Relaxed structures: amorphous Si80Al20 oxynitride with 44% N

A learned potential made each cell by melting and quenching, and DFT then relaxed it at 0 K.

A cell of the glass, with its volume free (Al8N26O33Si30), relaxed in r2SCAN+rVV10:
97
Lattice="10.5261 0 0 0 10.5261 0 0 0 10.5261" pbc="T T T"
O 1.196 8.117 0.225
Si 8.191 0.084 0.308
N 7.082 9.292 0.431
O 5.018 5.401 0.615
Si 10.323 8.85 0.586
Si 6.717 2.707 0.792
Si 7.587 7.685 0.838
N 4.274 9.05 0.769
N 0.412 1.869 0.856
Si 1.172 3.403 0.966
O 9.206 7.817 1.119
Al 2.885 10.186 1.183
O 5.14 2.602 1.268
O 10.469 4.269 1.717
N 8.651 0.431 1.886
N 2.577 3.78 1.894
O 0.399 9.554 2.028
O 3.064 1.086 2.097
N 7.736 3.285 2.114
Si 5.459 5.858 2.076
N 6.605 7.091 2.083
Si 3.746 2.537 2.162
Al 10.349 0.854 2.265
Al 4.261 8.231 2.414
Si 9.398 3.397 2.593
O 3.934 6.403 2.611
O 2.612 8.91 2.687
Al 2.474 5.327 2.98
O 0.962 6.751 2.985
Si 1.132 8.387 3.048
Si 7.581 10.478 3.035
O 5.93 4.838 3.24
N 6.285 0.82 3.314
N 10.076 2.09 3.569
O 4.254 2.67 3.71
Si 7.216 3.942 3.679
O 8.027 9.111 3.692
Al 6.868 7.822 3.807
N 5.228 8.613 3.853
N 9.013 4.287 4.107
Si 5.467 1.778 4.324
O 0.387 8.769 4.393
Al 0.099 5.724 4.499
N 1.789 4.987 4.616
O 7.572 6.625 4.826
N 6.556 2.972 4.992
O 1.593 0.467 5.135
Si 9.759 2.855 5.052
Si 4.866 9.449 5.197
O 4.523 0.647 5.268
Si 0.465 9.903 5.538
O 3.499 8.803 5.842
Al 2.925 1.278 5.896
O 9.563 10.455 5.925
Si 1.995 4.052 6.008
N 0.51 3.172 6.125
O 3.159 2.943 6.182
N 9.931 6.164 6.153
O 6.111 9.343 6.193
Si 8.188 6.272 6.267
N 8.755 2.471 6.54
Si 7.181 3.223 6.57
O 7.504 4.812 6.733
O 1.007 9.03 6.801
Si 2.566 9.128 7.089
O 2.94 0.269 7.417
Al 9.049 0.711 7.375
N 7.657 7.417 7.438
N 1.889 5.008 7.472
Si 10.134 3.03 7.596
Si 0.277 5.744 7.572
Si 6.861 8.987 7.57
O 6.316 2.409 7.724
N 7.536 10.489 8.061
O 9.92 4.501 8.271
N 10.351 1.593 8.468
O 5.674 5.652 8.534
O 0.548 7.004 8.576
N 2.889 8.668 8.649
Si 6.671 6.898 8.749
Si 6.445 1.111 8.772
N 5.821 8.362 8.811
Si 3.309 10.4 9.028
Si 2.516 4.704 9.058
O 3.939 3.926 9.205
N 4.976 0.284 9.293
Si 1.882 7.504 9.4
Si 5.298 4.649 9.737
O 2.703 6.167 9.782
Si 0.476 0.934 9.926
O 1.432 3.865 9.943
N 2.102 0.323 10.087
O 6.603 3.786 10.087
O 7.502 6.643 10.12
Si 5.506 9.341 10.192
N 9.795 10.142 10.168
N 7.285 1.433 10.283

A cell of the glass, with its volume free (Al7N27O34Si32), relaxed in r2SCAN+rVV10:
100
Lattice="10.5237 0 0 0 10.5237 0 0 0 10.5237" pbc="T T T"
N 7.462 7.703 0.133
Si 5.962 8.386 0.143
O 9.944 8.184 0.176
N 1.383 0.953 0.321
N 8.164 10.299 0.27
N 2.014 7.697 0.514
Si 0.469 6.995 0.555
Si 1.277 2.601 0.727
N 2.822 3.482 0.745
O 3.473 9.941 0.879
Si 8.647 8.687 1.022
Si 5.064 10.361 1.033
Si 7.699 0.992 1.389
Al 7.269 4.529 1.357
N 5.952 1.127 1.542
O 5.744 9.01 1.643
N 7.798 2.747 1.728
Al 1.999 0.092 1.9
N 5.402 4.074 1.94
Si 3.649 4.36 2.087
O 3.448 5.975 2.077
Si 2.278 7.1 2.139
N 0.607 6.573 2.224
N 0.528 2.733 2.296
N 8.982 0.801 2.478
Si 9.382 2.436 2.524
Si 5.919 2.57 2.474
N 8.986 8.577 2.739
O 8.16 5.115 2.755
O 2.824 8.378 2.976
O 0.782 9.933 2.972
N 2.782 1.225 3.171
Si 9.723 10.04 3.328
Si 1.719 2.534 3.517
N 2.825 3.868 3.541
Al 10.001 7.016 3.696
O 5.331 2.06 3.891
O 9.204 3.014 4.092
Si 8.391 4.579 4.251
Si 3.939 1.351 4.441
Al 2.388 8.642 4.628
O 0.955 7.333 4.772
N 9.573 0.205 4.926
O 0.887 2.299 4.919
O 7.117 3.84 4.905
O 4.2 10.301 4.865
N 9.202 5.798 5.046
O 5.453 7.963 4.954
Si 9.909 1.809 5.218
Si 3.265 4.095 5.191
O 6.784 10.296 5.238
N 4.662 5.005 5.418
O 3.244 7.161 5.371
Si 5.467 9.465 5.556
N 3.422 2.438 5.747
O 1.979 4.894 5.899
Si 1.828 6.492 5.913
Si 4.939 6.687 5.891
Si 6.173 4.529 6.026
N 8.977 8.212 6.047
Al 8.286 9.907 5.967
O 2.001 9.436 6.13
N 6.692 6.122 6.279
Si 8.317 6.653 6.31
O 9.171 2.254 6.561
O 5.226 9.234 7.125
O 6.122 3.508 7.276
Si 3.114 2.02 7.417
O 1.518 7.14 7.378
O 4.364 6.75 7.465
Si 1.718 8.768 7.551
O 1.759 1.188 7.71
Si 9.244 8.456 7.744
N 8.195 9.78 7.917
N 4.585 1.323 7.993
Si 8.961 2.461 8.136
N 8.715 6.856 8.146
O 0.239 9.204 8.215
Si 5.838 2.403 8.428
O 2.895 3.333 8.392
O 9.455 3.969 8.358
Al 4.503 10.107 8.373
N 7.455 1.839 8.79
N 2.744 9.406 8.804
O 9.773 1.188 8.924
Si 4.737 6.399 8.966
Al 0.996 0.474 9.105
O 6.267 5.939 9.11
Si 8.246 0.327 9.166
Si 7.768 6.401 9.512
O 3.74 5.354 9.64
O 5.191 3.169 9.737
Si 3.65 3.759 9.766
Si 9.814 4.599 9.843
O 0.337 5.833 9.946
N 4.579 7.73 10.023
O 5.545 10.007 9.951
Si 3.113 8.601 10.249
O 0.068 3.322 10.436
N 8.324 5.101 10.474

A cell of the glass, with its volume free (Al8N26O33Si30), relaxed in r2SCAN+rVV10:
97
Lattice="10.4306 0 0 0 10.4306 0 0 0 10.4306" pbc="T T T"
O 9.545 2.084 0.17
Si 6.542 4.836 0.23
Al 9.973 0.447 0.415
Si 0.012 3.372 0.363
Al 3.663 6.094 0.949
O 5.912 9.239 0.891
N 6.868 6.34 0.999
N 2.012 7.49 1.006
O 1.111 0.489 1.133
N 9.726 6.579 1.134
Si 5.297 0.339 1.197
O 6.818 3.597 1.206
Al 3.543 8.591 1.198
O 8.519 10.291 1.203
Si 2.136 3.445 1.638
N 3.717 10.312 1.597
Si 6.202 7.832 1.677
O 3.075 4.739 1.789
N 0.474 3.816 1.936
Si 8.258 6.561 1.98
Si 0.59 7.327 1.95
Si 2.311 0.653 2.167
O 6.196 1.156 2.248
N 4.586 7.359 2.289
O 10.321 8.761 2.31
Si 8.811 9.382 2.448
N 2.754 2.217 2.632
Si 6.567 2.717 2.61
N 7.681 8.079 2.607
O 8.436 5.385 3.084
Al 10.221 4.852 3.209
O 5.278 3.425 3.299
N 0.681 6.423 3.397
O 1.801 10.226 3.501
O 9.234 0.011 3.708
N 7.89 2.778 3.666
Al 3.946 2.531 4.029
Si 4.242 7.51 4.011
O 4.655 9.028 4.386
Si 0.43 10.261 4.371
Al 7.841 4.396 4.481
O 2.714 7.547 4.53
Al 8.835 1.573 4.677
Si 1.159 7.245 4.769
N 4.895 1.098 4.881
O 9.75 4.408 4.931
O 5.039 6.441 4.881
N 0.19 8.695 5.027
N 0.259 1.308 5.219
Si 4.124 10.172 5.406
N 2.814 2.953 5.627
O 8.883 6.711 5.637
O 7.701 8.987 5.727
O 6.954 5.092 5.765
Si 9.121 8.296 5.798
N 7.654 1.362 6.043
Si 5.996 1.744 5.984
O 5.4 3.259 6.028
Si 1.682 1.696 6.107
N 2.585 0.114 6.174
Si 9.842 5.498 6.159
Si 5.73 5.993 6.305
N 0.899 6.398 6.304
Si 3.969 3.616 6.678
O 4.662 9.481 6.932
Al 6.501 8.892 7.074
N 4.424 5.215 7.236
O 6.192 7.214 7.234
O 9.183 4.724 7.388
O 9.819 8.445 7.376
Si 0.865 7.549 7.612
Si 7.57 1.071 7.743
N 5.859 1.357 7.7
O 1.272 2.113 7.683
Si 3.076 9.832 7.677
N 2.28 8.389 8.131
N 7.628 9.844 8.278
O 8.384 2.339 8.388
N 3.783 3.128 8.501
Si 8.546 3.922 8.666
N 3.228 0.678 8.835
Si 8.929 8.912 8.818
Si 4.723 1.543 8.876
Si 4.054 4.872 8.859
Si 2.266 2.188 8.972
O 7.082 4.517 9.144
N 0.665 6.861 9.118
O 8.565 7.373 9.309
O 2.802 5.67 9.51
O 10.079 9.734 9.536
Si 2.288 7.331 9.638
N 9.57 4.559 9.873
Si 9.724 6.299 9.895
O 3.937 7.695 10.124
O 5.375 1.34 10.324
O 4.939 5.06 10.268
N 1.707 2.982 10.352

A cell of the glass, with its volume free (Al8N26O33Si30), relaxed in r2SCAN+rVV10:
97
Lattice="10.5576 0 0 0 10.5576 0 0 0 10.5576" pbc="T T T"
N 10.329 1.448 0.069
O 2.834 6.467 0.286
Si 6.996 7.621 0.452
N 5.791 1.716 0.559
Si 0.932 2.534 0.577
O 5.628 6.736 0.652
Al 5.362 3.555 0.778
O 8.411 3.985 0.891
Si 2.406 4.931 0.906
O 2.337 1.876 1.077
O 3.857 4.292 1.121
O 9.844 6.006 1.121
O 3.768 8.641 1.135
Si 9.282 0.456 1.156
Si 4.143 7.021 1.168
N 0.96 8.073 1.631
O 7.801 7.885 1.84
N 8.342 1.606 1.973
Si 6.619 1.632 2.081
O 0.116 3.051 2.087
Si 8.965 3.166 2.179
O 9.639 9.841 2.195
N 1.539 5.335 2.313
Si 0.323 6.572 2.263
O 6.27 3.366 2.362
Si 4.312 9.392 2.434
O 1.166 0.393 2.613
Si 2.528 1.279 2.603
O 4.094 6.482 2.703
Si 0.608 9.397 2.677
N 3.67 0.154 3.115
N 5.535 8.581 3.13
Al 1.337 3.822 3.284
Si 8.103 7.218 3.333
N 6.804 6.029 3.406
N 6.258 0.829 3.501
N 2.818 2.716 3.497
N 9.745 6.691 3.615
N 8.462 3.807 3.734
Si 6.759 4.344 3.657
Si 5.335 6.967 3.68
O 0.972 8.874 4.129
Al 6.708 9.714 4.091
Al 4.767 0.611 4.583
N 7.777 8.348 4.582
N 5.401 4.078 4.696
Si 3.838 3.234 4.758
N 0.599 3.858 4.898
Si 9.484 3.814 5.161
Si 10.168 6.737 5.321
N 4.948 6.865 5.335
O 1.21 6.378 5.43
O 5.434 9.822 5.464
O 4.08 1.834 5.684
O 0.456 0.392 5.842
N 3.216 4.502 5.75
Al 0.894 9.236 5.828
Si 1.558 4.86 5.921
Si 4.803 5.269 5.86
O 8.423 10.467 5.946
O 9.175 2.483 6.074
N 9.281 5.312 6.125
Si 8.379 8.8 6.149
N 9.942 8.126 6.275
Al 5.528 8.275 6.337
Si 9.623 0.932 6.4
O 2.377 8.86 6.672
O 5.544 5.116 7.298
N 7.134 8.476 7.296
Al 3.733 1.775 7.55
N 1.02 4.809 7.603
Si 9.926 5.057 7.676
O 9.736 0.77 8.016
O 2.267 2.583 7.999
O 4.736 8.583 7.975
Si 3.127 9.25 8.032
O 3.506 0.214 8.087
N 5.12 2.561 8.43
O 6.314 0.239 8.608
Si 5.143 4.242 8.624
Si 6.282 9.194 8.575
Si 2.105 3.995 8.71
O 3.563 4.745 8.851
N 9.141 4.878 9.126
N 7.864 2.317 9.285
Si 9.114 1.159 9.416
Si 6.213 1.656 9.404
O 2.399 8.77 9.357
O 0.225 7.033 9.504
Si 7.872 3.916 9.885
N 6.241 4.434 9.931
O 8.079 6.99 10.018
Si 9.52 6.281 10.134
O 6.375 8.841 10.154
N 1.455 3.979 10.333
O 8.541 10.452 10.348
Al 1.502 7.821 10.427

A cell of the glass, with its volume free (Al8N28O36Si33), relaxed in r2SCAN+rVV10:
105
Lattice="10.6478 0 0 0 10.6478 0 0 0 10.6478" pbc="T T T"
N 1.766 9.09 0.133
N 5.858 1.173 0.161
Al 5.556 8.189 0.259
Al 1.509 0.258 0.354
O 8.7 6.043 0.408
N 3.905 7.364 0.356
Si 8.577 7.644 0.372
Si 6.575 2.68 0.545
Al 9.423 4.428 0.483
Si 0.764 7.833 0.649
N 8.322 2.804 0.707
Si 9.435 1.457 0.937
N 0.505 1.759 0.889
O 7.176 8.169 0.878
Al 4.726 0.113 1.22
N 9.884 8.433 1.156
Si 1.357 3.216 1.298
O 3.962 5.109 1.342
O 2.922 0.536 1.453
Si 3.288 6.609 1.714
N 1.56 6.76 1.713
O 5.928 3.403 1.83
N 0.181 4.353 1.759
O 5.187 9.168 1.901
O 9.378 0.376 2.211
Si 9.642 9.442 2.507
N 2.497 2.94 2.627
Si 0.737 5.627 2.738
O 4.649 1.279 2.865
Si 2.964 1.351 2.911
O 7.379 5.192 3.093
Si 6.188 4.078 3.27
N 3.853 7.119 3.28
Si 4.83 8.484 3.349
O 8.389 8.87 3.337
O 0.276 9.048 3.444
O 6.792 0.227 3.532
N 10.121 6.383 3.655
Si 3.072 3.966 3.912
N 2.02 5.311 3.893
O 3.887 9.619 3.924
N 4.76 4.564 4.035
Si 8.709 5.434 4.036
Si 5.803 1.356 4.094
O 6.576 2.751 4.181
O 9.168 3.909 4.281
O 6.117 8.402 4.341
Si 7.282 9.522 4.274
N 2.385 0.781 4.401
Si 0.114 7.811 4.523
Si 2.85 6.651 4.693
O 10.285 0.208 5.174
Si 3.665 10.516 5.226
N 1.643 7.694 5.306
O 4.971 0.872 5.399
Si 1.019 1.093 5.382
O 8.051 6.01 5.4
N 0.534 2.699 5.524
Si 9.554 3.109 5.619
N 3.214 3.475 5.584
O 9.611 8.103 5.645
O 7.792 10.044 5.717
Si 4.528 4.58 5.778
O 8.493 1.901 5.872
Si 8.983 0.392 6.142
N 3.776 6.154 6.159
Si 8.629 7.082 6.435
Al 1.695 3.741 6.524
O 3.594 9.529 6.485
N 1.601 0.428 6.84
Al 2.108 8.661 6.845
O 9.452 4.043 6.907
O 5.619 4.289 6.915
O 7.311 7.842 7.007
N 9.525 6.45 7.736
N 9.471 0.209 7.798
N 1.758 5.198 7.818
Si 3.149 6.131 7.811
N 0.603 8.812 7.918
Si 0.505 10.481 7.989
Al 2.642 1.297 8.116
O 1.757 2.809 8.097
Si 9.214 4.832 8.282
O 4.341 1.178 8.447
O 3.015 7.724 8.404
Si 7.059 8.392 8.491
Al 5.969 4.67 8.56
Si 10.247 7.677 8.646
N 6.832 10.131 8.721
O 7.669 4.701 8.768
O 4.19 5.345 8.976
Si 1.288 4.1 9.088
Si 8.508 10.306 9.102
O 1.442 0.505 9.249
O 6.04 7.463 9.276
N 8.723 8.487 9.304
Si 5.391 0.307 9.354
N 10.288 4.227 9.469
O 0.348 7.011 9.925
Si 3.196 8.53 10.024
O 5.492 3.766 10.115
N 4.474 9.711 10.116
O 9.078 0.397 10.38
N 2.33 3.807 10.478
Si 3.927 4.488 10.487

A cell of the glass, with its volume free (Al8N28O36Si33), relaxed in r2SCAN+rVV10:
105
Lattice="10.7361 0 0 0 10.7361 0 0 0 10.7361" pbc="T T T"
N 3.351 8.424 0.035
Si 9.944 7.296 0.159
O 9.669 10.194 0.326
N 10.581 5.719 0.428
N 3.723 2.091 0.597
O 2.71 5.846 0.696
Si 8.248 9.568 0.759
O 0.669 8.219 0.882
Si 2.811 0.76 1.078
N 8.581 7.832 1.069
Si 1.322 3.123 1.534
N 5.255 4.041 1.624
Si 3.884 8.809 1.628
O 3.71 10.427 1.834
O 1.648 1.532 2.02
Si 4.041 2.985 2.069
Si 10.398 5.256 2.055
O 7.496 9.955 2.088
N 10.599 3.57 2.275
O 6.656 6.078 2.26
O 5.326 8.587 2.318
Al 2.753 5.829 2.475
Si 7.953 6.984 2.536
N 2.548 3.786 2.612
O 0.948 6.261 2.736
N 2.778 8.052 2.656
Si 1.078 8.063 2.774
N 9.124 5.828 2.881
Si 5.564 5.124 2.976
O 0.28 9.509 3.079
Si 6.514 9.314 3.169
O 4.244 5.999 3.266
O 3.957 1.871 3.46
O 8.957 0.223 3.63
Al 9.854 2.655 3.757
Al 2.127 2.256 3.929
N 7.429 8.033 3.921
N 6.1 0.087 3.954
O 0.421 1.37 4.088
Si 10.429 10.578 4.169
O 5.781 4.204 4.266
Si 7.624 0.797 4.44
O 3.408 10.226 4.438
Si 4.569 0.613 4.51
N 8.122 2.422 4.461
O 1.332 7.962 4.514
Al 3.047 8.529 4.468
Al 9.33 5.403 4.635
O 7.735 5.616 5.16
N 10.111 3.834 5.254
O 10.128 6.712 5.282
Si 7.293 7.161 5.489
N 2.184 2.787 5.709
Si 0.892 6.899 5.684
O 1.554 5.415 5.844
O 10.286 10.225 5.763
O 7.72 0.127 5.921
O 3.307 7.579 5.862
Si 8.561 2.998 6.021
Al 6.007 4.718 5.967
N 4.529 1.212 6.138
Si 0.939 3.924 6.119
N 5.817 6.641 6.118
O 5.162 9.212 6.49
Si 3.637 2.632 6.662
O 8.317 7.743 6.665
Si 9.107 0.17 6.757
O 4.545 3.922 6.779
Si 4.638 7.637 6.761
N 9.46 1.842 6.922
N 7.385 3.737 6.991
O 0.898 7.763 7.006
Si 4.747 10.592 7.254
O 0.565 3.693 7.705
O 3.313 10.375 7.942
Si 10.227 2.57 8.242
O 5.983 0.126 8.28
Si 8.326 7.338 8.256
N 8.806 10.253 8.276
N 4.493 7.23 8.408
O 2.946 2.167 8.484
Si 7.66 4.176 8.641
Si 0.741 7.657 8.559
N 7.479 5.896 8.687
Al 2.038 0.414 8.787
O 0.3 1.237 8.882
N 7.04 8.273 8.9
Si 7.2 9.961 8.879
O 9.111 3.429 9.084
Si 6.057 6.89 9.128
N 0.98 9.27 9.082
N 9.849 7.411 9.16
N 1.854 6.529 9.292
Al 10.207 10.403 9.434
O 4.119 4.151 9.747
O 6.649 3.826 9.913
Si 3.618 6.919 9.898
Si 3.087 2.968 9.958
Si 1.411 5.383 10.488
N 5.233 6.277 10.519
O 7.193 10.259 10.467
N 1.959 0.09 10.614
N 1.565 3.607 10.593
Si 1.791 9.146 10.575
Si 5.419 4.579 10.691
